Relaxed structures from a DFT study of a (101) superlattice of rutile TiO2 and SiO2; 2 and 1 cation planes in turn, stress-free

They can include metastable forms, forms that only their symmetry keeps from distorting, and reference structures, such as a clean host or a free molecule. Many lattices were held, and may come from another functional. Learned potentials proposed many of the starting structures, and made any amorphous part.

A crystal, started in the rutile structure (Ti2SiO6), relaxed in PBEsol with the lattice free:
{"group": "P2_1/c", "cell": {"a": 7.302, "b": 4.446, "c": 5.264, "beta": 94.57}, "sites": [["O", "4e", 0.0887, 0.7122, 0.7811], ["O", "4e", 0.2136, 0.1777, 0.0273], ["O", "4e", 0.4397, 0.6915, 0.1417], ["Si", "2a", 0, 0, 0], ["Ti", "4e", 0.32, 0.5078, 0.8634]]}

A crystal, started in the rutile structure (Ti2SiO6), relaxed in r2SCAN+rVV10 with the lattice free:
{"group": "P2_1/c", "cell": {"a": 7.295, "b": 4.439, "c": 5.255, "beta": 94.39}, "sites": [["O", "4e", 0.0879, 0.7119, 0.7815], ["O", "4e", 0.213, 0.1765, 0.0254], ["O", "4e", 0.438, 0.6916, 0.1407], ["Si", "2a", 0, 0, 0], ["Ti", "4e", 0.3199, 0.5074, 0.8597]]}

A crystal, started in the rutile structure (Ti2SiO6), relaxed in LDA with the lattice free:
{"group": "P2_1/c", "cell": {"a": 7.254, "b": 4.408, "c": 5.218, "beta": 94.41}, "sites": [["O", "4e", 0.0885, 0.7134, 0.7812], ["O", "4e", 0.2141, 0.178, 0.0279], ["O", "4e", 0.4404, 0.6924, 0.1425], ["Si", "2a", 0, 0, 0], ["Ti", "4e", 0.3203, 0.5085, 0.8628]]}
